Relaxed structures from a DFT study of Cr on Al's site in ScAl7N8 (Cm)

They can include metastable forms and reference structures, such as a clean host or a free molecule. Learned potentials proposed many of the starting structures, and made any amorphous part.

A periodic cell (Al27CrN32Sc4, charge -2, net moment 5 μB), relaxed in HSE06:
64
Lattice="-5.0116 6.3218 5.4805 5.0116 6.3218 -5.4805 -5.0257 6.3218 -5.484" pbc="T T T"
Al 0.016 11.032 -8.182
N -0.653 9.47 -7.414
Al -2.527 9.475 -7.325
Al -2.458 12.641 -7.308
N -0.547 12.642 -7.303
Al -2.53 15.809 -7.327
N 2.368 6.32 -5.468
Sc -0.006 9.396 -5.478
Al -4.986 9.472 -5.455
N -3.056 9.483 -5.479
N 2.078 9.471 -5.475
N -2.951 12.641 -5.477
Al -4.985 15.811 -5.456
N -3.056 15.802 -5.48
Sc -5.02 12.642 -5.441
Al -2.453 11.056 -4.552
Al -2.453 14.228 -4.554
Al -2.518 7.866 -4.528
Al 2.594 7.92 -4.526
N -5.555 8.017 -4.457
N -5.606 10.951 -4.526
N -0.575 11.131 -4.536
N -5.606 14.334 -4.526
N -5.555 17.265 -4.457
N -0.698 7.919 -4.382
Al 0.022 11.064 -2.77
N -3.105 4.727 -2.682
Al 0.007 4.76 -2.72
N 1.932 4.753 -2.72
Al -4.996 7.931 -2.701
N -3.105 7.911 -2.682
Al 0.008 7.881 -2.72
N 1.933 7.884 -2.719
N -3.077 11.042 -2.744
Al -5.012 11.054 -2.745
Al -5.01 14.229 -2.745
N -3.075 14.243 -2.745
N -5.65 12.642 -2.063
N -0.595 12.643 -2.018
N -0.62 6.321 -1.876
N -5.667 9.492 -1.933
Al -2.483 12.643 -1.861
N -0.523 3.139 -1.8
Al -2.433 3.154 -1.82
Al -2.507 6.319 -1.825
Al -2.435 9.486 -1.821
N -0.525 9.501 -1.801
Al -7.489 12.643 -1.835
Al -4.988 6.32 0.023
N -3.032 6.321 0.029
N -2.934 9.492 0.006
Sc -5.018 9.566 0.002
N -8.076 12.642 -0.015
Cr -4.86 12.643 -0.03
Sc -0.158 12.641 -0.019
Al -2.461 4.716 0.945
N -5.587 7.831 0.944
Al -2.461 7.925 0.945
Al -2.417 11.043 0.954
Al -7.529 11.096 0.952
N -5.709 11.044 1.098
N -3.099 4.735 2.74
Al -4.988 7.898 2.71
N -3.098 7.908 2.74

A periodic cell (Al27CrN32Sc4, charge -3, net moment 4 μB), relaxed in HSE06:
64
Lattice="-5.0116 6.3218 5.4805 5.0116 6.3218 -5.4805 -5.0257 6.3218 -5.484" pbc="T T T"
Al 0.01 11.038 -8.189
N -0.662 9.486 -7.42
Al -2.537 9.476 -7.334
Al -2.462 12.643 -7.315
N -0.55 12.635 -7.305
Al -2.551 15.795 -7.324
N 2.405 6.342 -5.452
Sc 0.002 9.374 -5.489
N -3.052 9.481 -5.49
N 2.086 9.477 -5.462
N -2.944 12.644 -5.487
Al -5.001 15.809 -5.463
N -3.077 15.8 -5.478
Al -4.98 9.49 -5.425
Sc -5.012 12.624 -5.408
Al -2.431 11.054 -4.58
N -0.553 11.123 -4.562
Al -2.433 14.236 -4.564
Al -2.513 7.861 -4.535
Al 2.606 7.931 -4.516
N -5.545 8.02 -4.458
N -5.581 10.952 -4.454
N -5.594 14.332 -4.526
N -5.563 17.263 -4.46
N -0.692 7.899 -4.393
N -3.01 11.033 -2.794
Al 0.01 11.065 -2.781
N -3.115 4.729 -2.669
Al -0.002 4.759 -2.708
N 1.926 4.755 -2.727
Al -4.996 7.919 -2.705
N -3.1 7.903 -2.681
Al -0.003 7.869 -2.725
N 1.914 7.873 -2.728
N -3.07 14.246 -2.749
Al -5.01 14.251 -2.749
Al -4.961 11.066 -2.572
N -5.712 12.704 -2.094
N -5.719 9.43 -1.955
N -0.6 12.645 -2.026
N -0.62 6.319 -1.853
Al -2.501 12.625 -1.856
N -0.529 3.142 -1.779
Al -2.434 3.155 -1.812
Al -2.505 6.316 -1.81
Al -2.434 9.492 -1.822
N -0.521 9.497 -1.813
Al -7.524 12.653 -1.837
Sc -4.986 9.666 -0.058
Cr -4.836 12.571 -0.145
Al -4.983 6.334 0.024
N -3.024 6.311 0.041
N -2.888 9.458 0.01
N -8.092 12.642 -0.011
Sc -0.185 12.645 -0.023
N -5.577 7.846 0.931
Al -2.437 11.039 0.932
Al -2.434 4.714 0.974
Al -2.451 7.913 0.952
Al -7.543 11.093 0.954
N -5.742 11.057 1.137
N -3.115 4.731 2.748
Al -5.004 7.908 2.696
N -3.119 7.919 2.735

A periodic cell (Al27CrN32Sc4, charge +3), relaxed in DD-RSH-CAM:
64
Lattice="-5.0116 6.3218 5.4805 5.0116 6.3218 -5.4805 -5.0257 6.3218 -5.484" pbc="T T T"
Al 0.02 11.06 -8.216
N -0.627 9.501 -7.403
Al -2.516 9.47 -7.318
Al -2.426 12.642 -7.299
N -0.522 12.642 -7.309
N -2.989 6.32 -5.479
Cr 0.057 6.318 -5.46
N 1.793 6.321 -5.455
Al -4.999 9.486 -5.46
N -3.017 9.466 -5.461
Sc -0.015 9.496 -5.491
N 2.041 9.492 -5.486
N -2.969 12.642 -5.489
Al -4.999 15.799 -5.459
N -3.016 15.818 -5.462
N -0.524 7.656 -4.571
Al -2.463 11.081 -4.554
Al -2.463 14.203 -4.553
Al -2.565 7.873 -4.548
N -5.62 7.985 -4.507
Al 2.563 8.01 -4.487
N -5.607 10.976 -4.485
N -0.579 11.142 -4.499
N -5.607 14.309 -4.486
N -5.621 17.3 -4.507
Al -4.961 10.96 -2.76
Al -4.961 14.325 -2.761
N -3.068 4.728 -2.745
N 1.938 4.747 -2.722
Al 0.064 4.771 -2.666
Al -4.992 7.902 -2.735
N -3.068 7.913 -2.745
Al 0.063 7.869 -2.667
N 1.938 7.893 -2.722
N -3.085 11.04 -2.733
Al 0.027 11.082 -2.739
N -3.085 14.243 -2.733
N -0.63 6.32 -1.955
N -5.638 9.462 -1.923
Al -2.515 12.642 -1.949
N -0.656 12.642 -1.926
Al -2.435 3.169 -1.831
N -0.52 3.171 -1.844
Al -2.522 6.32 -1.843
Al -7.527 9.492 -1.838
Al -2.434 9.471 -1.832
N -0.519 9.469 -1.844
Al -7.526 12.642 -1.812
N -5.505 12.643 -1.666
Al -4.978 6.32 0.026
N -3.024 6.32 0.01
Sc -0.01 6.32 0.006
Sc -5.026 9.466 -0.011
N -2.97 9.47 -0.006
Sc -0.02 12.642 -0.009
Al -2.47 4.743 0.945
Al -2.47 7.897 0.945
Al -7.579 11.089 0.933
N -5.537 11.304 0.911
N -5.591 7.82 0.982
Al -2.45 10.952 0.993
Al -4.985 7.88 2.741
N -3.061 4.764 2.768
N -3.062 7.877 2.768

A periodic cell (Al27CrN32Sc4, charge +2, net moment 1 μB), relaxed in DD-RSH-CAM:
64
Lattice="-5.0116 6.3218 5.4805 5.0116 6.3218 -5.4805 -5.0257 6.3218 -5.484" pbc="T T T"
Al 0.013 11.05 -8.221
N -0.629 9.494 -7.402
Al -2.518 9.468 -7.32
Al -2.434 12.635 -7.3
N -0.526 12.636 -7.303
Al -2.519 15.803 -7.32
Cr 0.023 6.314 -5.464
N 1.847 6.314 -5.455
Al -5.001 9.478 -5.455
N -3.026 9.465 -5.46
Sc -0.018 9.477 -5.485
N 2.04 9.487 -5.484
N -2.966 12.636 -5.483
Al -5 15.793 -5.455
N -3.026 15.806 -5.46
N -0.563 7.682 -4.524
Al -2.531 7.873 -4.542
N -5.625 7.975 -4.51
Al 2.542 7.962 -4.515
N -5.607 10.968 -4.483
Al -2.467 11.074 -4.545
N -0.581 11.133 -4.496
Al -2.467 14.197 -4.545
N -5.606 14.304 -4.482
N -5.625 17.297 -4.51
N -3.078 4.723 -2.739
N 1.941 4.742 -2.721
Al 0.056 4.765 -2.685
Al -4.998 7.899 -2.74
N -3.078 7.905 -2.74
Al 0.056 7.863 -2.685
N 1.941 7.885 -2.721
Al -4.973 10.977 -2.744
N -3.084 11.036 -2.729
Al 0.022 11.076 -2.733
N -3.084 14.235 -2.729
Al -4.972 14.294 -2.744
N -0.628 6.314 -1.94
N -5.641 9.456 -1.921
Al -2.524 12.635 -1.9
N -0.652 12.635 -1.92
Al -2.441 3.161 -1.829
N -0.523 3.164 -1.837
Al -2.519 6.314 -1.842
Al -2.441 9.467 -1.829
N -0.523 9.463 -1.837
Al -7.5 12.636 -1.819
N -5.504 12.635 -1.739
Al -4.982 6.313 0.031
N -3.027 6.314 0.013
Sc -0.008 6.314 0.008
Sc -5.029 9.472 -0.004
N -2.972 9.463 -0.004
N -7.976 12.636 -0.001
Sc 0.001 12.636 -0.006
Al -2.468 4.729 0.948
Al -2.467 7.898 0.948
Al -7.543 11.077 0.938
N -5.592 7.816 0.984
Al -2.469 10.987 0.965
N -5.574 11.267 0.956
Al -4.99 7.873 2.747
N -3.068 4.757 2.768
N -3.068 7.871 2.767

A periodic cell (Al27CrN32Sc4, charge +1, net moment 2 μB), relaxed in DD-RSH-CAM:
64
Lattice="-5.0116 6.3218 5.4805 5.0116 6.3218 -5.4805 -5.0257 6.3218 -5.484" pbc="T T T"
Al 0.012 11.049 -8.22
N -0.632 9.486 -7.412
Al -2.52 9.479 -7.325
Al -2.44 12.642 -7.303
N -0.529 12.642 -7.304
N 1.914 6.321 -5.461
Al -5.001 9.481 -5.456
N -3.034 9.476 -5.464
Sc -0.005 9.502 -5.492
N 2.053 9.484 -5.484
N -2.965 12.642 -5.483
Al -5.001 15.804 -5.456
N -3.034 15.808 -5.464
Cr -0.019 6.317 -5.45
N -0.575 7.783 -4.506
Al -2.496 7.893 -4.533
Al 2.546 7.931 -4.529
N -5.61 7.976 -4.508
N -5.606 10.971 -4.495
Al -2.47 11.08 -4.54
N -0.586 11.15 -4.496
Al -2.471 14.203 -4.54
N -5.607 14.314 -4.494
N -5.61 17.308 -4.509
N -3.084 4.727 -2.731
Al 0.042 4.764 -2.707
N 1.938 4.752 -2.723
Al -4.999 7.913 -2.739
N -3.083 7.914 -2.732
Al 0.042 7.875 -2.708
N 1.938 7.888 -2.723
Al -4.98 11.018 -2.748
N -3.082 11.044 -2.727
Al 0.019 11.084 -2.734
N -3.083 14.239 -2.727
Al -4.981 14.268 -2.747
N -0.625 6.32 -1.932
N -5.642 9.477 -1.933
Al -2.524 12.642 -1.859
N -0.638 12.642 -1.916
Al -2.438 3.162 -1.828
N -0.522 3.164 -1.83
Al -2.515 6.321 -1.845
Al -7.53 9.483 -1.845
Al -2.436 9.478 -1.829
N -0.52 9.476 -1.831
Al -7.478 12.642 -1.848
N -5.539 12.642 -1.809
Al -4.984 6.32 0.029
N -3.029 6.32 0.012
Sc -0.006 6.322 0.006
Sc -5.016 9.458 -0.012
N -2.958 9.479 -0.004
Sc -10.005 12.643 -0.01
N -7.926 12.642 -0.008
Al -2.464 4.728 0.943
Al -2.465 7.913 0.942
Al -7.509 11.07 0.948
N -5.598 7.812 0.985
Al -2.466 11.031 0.951
N -5.588 11.176 0.975
Al -4.993 7.878 2.747
N -3.077 4.754 2.757
N -3.078 7.887 2.756

A periodic cell (Al27CrN32Sc4, net moment 3 μB), relaxed in DD-RSH-CAM:
64
Lattice="-5.0116 6.3218 5.4805 5.0116 6.3218 -5.4805 -5.0257 6.3218 -5.484" pbc="T T T"
Al 0.005 11.047 -8.21
N -0.633 9.476 -7.412
Al -2.519 9.478 -7.329
Al -2.449 12.642 -7.303
N -0.537 12.642 -7.295
Al -4.997 9.464 -5.458
N -3.036 9.479 -5.467
Sc -0.01 9.484 -5.473
N 2.053 9.468 -5.482
Sc -5.035 12.642 -5.463
N -2.967 12.642 -5.481
Al -4.997 15.82 -5.459
N -3.036 15.806 -5.467
Al -2.47 7.906 -4.51
Al 2.544 7.898 -4.539
N -5.6 7.965 -4.501
N -5.609 10.947 -4.522
Al -2.465 11.079 -4.541
N -0.584 11.153 -4.5
Al -2.465 14.205 -4.542
N -5.61 14.338 -4.523
N -5.599 17.318 -4.502
N -0.602 7.858 -4.426
Al -4.986 11.021 -2.776
Al -4.986 14.262 -2.776
N -3.098 4.73 -2.711
Al 0.031 4.756 -2.699
N 1.939 4.753 -2.718
Al -5.007 7.915 -2.729
N -3.099 7.91 -2.712
Al 0.032 7.885 -2.699
N 1.939 7.886 -2.717
N -3.079 11.042 -2.735
Al 0.017 11.081 -2.738
N -3.079 14.242 -2.735
N -5.554 12.641 -1.979
N -0.623 6.32 -1.904
N -5.645 9.486 -1.93
Al -7.456 12.642 -1.883
N -0.621 12.642 -1.922
N -0.524 3.146 -1.811
Al -2.438 3.158 -1.824
Al -2.511 6.32 -1.831
Al -7.531 9.484 -1.848
Al -2.438 9.482 -1.824
N -0.524 9.494 -1.813
Al -2.515 12.642 -1.848
Al -4.983 6.32 0.03
N -3.029 6.32 0.025
Sc -5.022 9.477 0.008
N -2.959 9.494 -0.001
Sc -9.986 12.642 -0.011
N -7.879 12.642 -0.015
Cr -5.089 12.643 -0.005
N -3.046 12.642 -0.002
Al -2.464 4.711 0.938
Al -2.464 7.929 0.938
Al -2.467 11.064 0.942
N -5.596 7.809 0.98
Al -7.481 11.057 0.971
N -5.613 11.105 1.054
N -3.086 4.747 2.747
Al -4.995 7.881 2.742
N -3.086 7.894 2.747

A periodic cell (Al27CrN32Sc4, charge -1, net moment 4 μB), relaxed in DD-RSH-CAM:
64
Lattice="-5.0116 6.3218 5.4805 5.0116 6.3218 -5.4805 -5.0257 6.3218 -5.484" pbc="T T T"
Al 0.013 11.041 -8.199
N -0.646 9.475 -7.423
Al -2.525 9.476 -7.327
Al -2.456 12.642 -7.303
N -0.544 12.642 -7.297
Al -2.525 15.809 -7.327
Al -4.995 9.465 -5.455
N -3.054 9.486 -5.473
Sc -0.014 9.451 -5.48
N 2.061 9.469 -5.475
Sc -5.034 12.642 -5.456
N -2.968 12.641 -5.479
Al -4.993 15.819 -5.455
N -3.052 15.798 -5.473
Al -2.482 7.906 -4.512
Al 2.569 7.905 -4.539
N -5.579 7.982 -4.482
N -5.61 10.944 -4.528
Al -2.463 11.071 -4.547
N -0.585 11.149 -4.514
Al -2.463 14.212 -4.548
N -5.61 14.34 -4.528
N -5.578 17.302 -4.482
N -0.656 7.95 -4.374
Al -4.999 11.035 -2.77
Al 0.02 11.076 -2.752
Al -4.999 14.249 -2.769
N -3.101 4.727 -2.695
Al 0.021 4.742 -2.698
N 1.94 4.754 -2.719
Al -4.999 7.921 -2.72
N -3.101 7.913 -2.694
Al 0.021 7.898 -2.699
N 1.941 7.887 -2.719
N -3.076 11.043 -2.739
N -3.076 14.241 -2.741
N -5.59 12.642 -2.051
N -0.603 12.642 -1.959
N -0.622 6.32 -1.899
N -5.658 9.487 -1.942
Al -7.46 12.642 -1.874
Al -2.491 12.642 -1.853
N -0.529 3.131 -1.796
Al -2.44 3.151 -1.817
Al -2.51 6.32 -1.83
Al -2.439 9.489 -1.818
N -0.528 9.509 -1.795
Al -4.989 6.32 0.029
N -3.033 6.321 0.025
Sc -5.025 9.511 0.001
N -2.95 9.493 0.005
N -7.938 12.642 -0.012
Cr -4.992 12.641 -0.038
N -2.872 12.641 0
Sc -0.007 12.642 -0.013
Al -2.461 4.713 0.938
Al -2.461 7.929 0.939
Al -2.442 11.057 0.942
N -5.596 7.813 0.966
Al -7.494 11.057 0.968
N -5.667 11.012 1.107
N -3.092 4.741 2.74
Al -4.992 7.887 2.728
N -3.092 7.9 2.74

A periodic cell (Al27CrN32Sc4, charge -2, net moment 5 μB), relaxed in DD-RSH-CAM:
64
Lattice="-5.0116 6.3218 5.4805 5.0116 6.3218 -5.4805 -5.0257 6.3218 -5.484" pbc="T T T"
Al 0.019 11.033 -8.188
N -0.656 9.474 -7.419
Al -2.53 9.477 -7.327
Al -2.457 12.643 -7.309
N -0.547 12.642 -7.299
Al -2.528 15.807 -7.326
N 2.395 6.32 -5.47
Sc -0.01 9.4 -5.482
Al -4.985 9.474 -5.455
N -3.058 9.492 -5.481
N 2.073 9.469 -5.471
N -2.957 12.642 -5.481
Al -4.986 15.81 -5.454
N -3.059 15.792 -5.48
Sc -5.025 12.642 -5.444
Al -2.454 11.063 -4.553
Al -2.453 14.222 -4.552
Al -2.516 7.877 -4.527
Al 2.6 7.917 -4.53
N -5.554 8.022 -4.457
N -5.606 10.947 -4.527
N -0.577 11.132 -4.535
N -5.606 14.336 -4.527
N -5.554 17.262 -4.457
N -0.705 7.947 -4.363
Al -5.011 11.051 -2.75
Al 0.026 11.068 -2.77
N -3.104 4.731 -2.678
Al 0.008 4.753 -2.715
N 1.935 4.756 -2.722
Al -4.992 7.929 -2.707
N -3.104 7.911 -2.679
Al 0.008 7.887 -2.715
N 1.935 7.886 -2.722
N -3.074 11.042 -2.744
Al -5.012 14.234 -2.75
N -3.075 14.24 -2.744
N -5.655 12.642 -2.099
N -0.589 12.642 -2.017
N -0.623 6.32 -1.883
N -5.666 9.488 -1.939
Al -2.474 12.642 -1.861
N -0.529 3.133 -1.797
Al -2.438 3.152 -1.816
Al -2.509 6.321 -1.819
Al -2.435 9.488 -1.816
N -0.527 9.508 -1.797
Al -7.486 12.642 -1.843
Al -4.992 6.32 0.028
N -3.036 6.32 0.034
N -2.939 9.493 0.009
Sc -5.021 9.562 0
N -8.058 12.642 -0.011
Cr -4.893 12.643 -0.034
Sc -0.152 12.643 -0.015
Al -2.457 4.713 0.944
N -5.588 7.83 0.946
Al -2.457 7.927 0.945
Al -2.412 11.044 0.951
Al -7.528 11.085 0.954
N -5.717 11.015 1.117
N -3.097 4.729 2.737
Al -4.986 7.895 2.712
N -3.098 7.91 2.737

A periodic cell (Al27CrN32Sc4, charge -3, net moment 4 μB), relaxed in DD-RSH-CAM:
64
Lattice="-5.0116 6.3218 5.4805 5.0116 6.3218 -5.4805 -5.0257 6.3218 -5.484" pbc="T T T"
Al 0.013 11.034 -8.188
N -0.663 9.483 -7.423
Al -2.538 9.478 -7.333
Al -2.462 12.643 -7.312
N -0.551 12.632 -7.305
Al -2.554 15.789 -7.327
N 2.429 6.332 -5.453
Sc 0.001 9.381 -5.489
N -3.056 9.487 -5.49
N 2.084 9.472 -5.461
N -2.947 12.646 -5.487
Al -4.999 15.81 -5.458
N -3.077 15.797 -5.48
Al -4.982 9.486 -5.428
Sc -5.015 12.622 -5.409
Al -2.43 11.059 -4.579
N -0.554 11.128 -4.561
Al -2.431 14.235 -4.564
Al -2.516 7.871 -4.529
Al 2.61 7.923 -4.521
N -5.543 8.019 -4.46
N -5.583 10.944 -4.464
N -5.592 14.335 -4.529
N -5.557 17.262 -4.456
N -0.707 7.937 -4.368
N -3.007 11.038 -2.795
Al 0.01 11.067 -2.782
Al -5.012 14.248 -2.754
N -3.114 4.73 -2.665
Al -0.003 4.754 -2.705
N 1.927 4.757 -2.725
Al -5 7.917 -2.709
N -3.105 7.906 -2.674
Al -0.006 7.876 -2.718
N 1.912 7.869 -2.731
N -3.07 14.244 -2.75
Al -4.964 11.055 -2.588
N -5.716 12.694 -2.13
N -5.727 9.422 -1.961
N -0.593 12.646 -2.028
N -0.624 6.32 -1.857
Al -2.489 12.627 -1.856
N -0.532 3.137 -1.78
Al -2.434 3.152 -1.811
Al -2.507 6.318 -1.807
Al -2.437 9.499 -1.814
N -0.523 9.503 -1.804
Al -7.52 12.651 -1.846
Sc -4.988 9.663 -0.062
Cr -4.87 12.611 -0.138
Al -4.984 6.334 0.026
N -3.024 6.312 0.044
N -2.891 9.461 0.019
N -8.077 12.643 -0.009
Sc -0.176 12.642 -0.024
N -5.576 7.846 0.929
Al -2.424 11.037 0.939
Al -2.433 4.71 0.972
Al -2.447 7.916 0.954
Al -7.538 11.087 0.958
N -5.744 11.03 1.149
N -3.116 4.724 2.745
Al -4.999 7.906 2.693
N -3.117 7.921 2.735
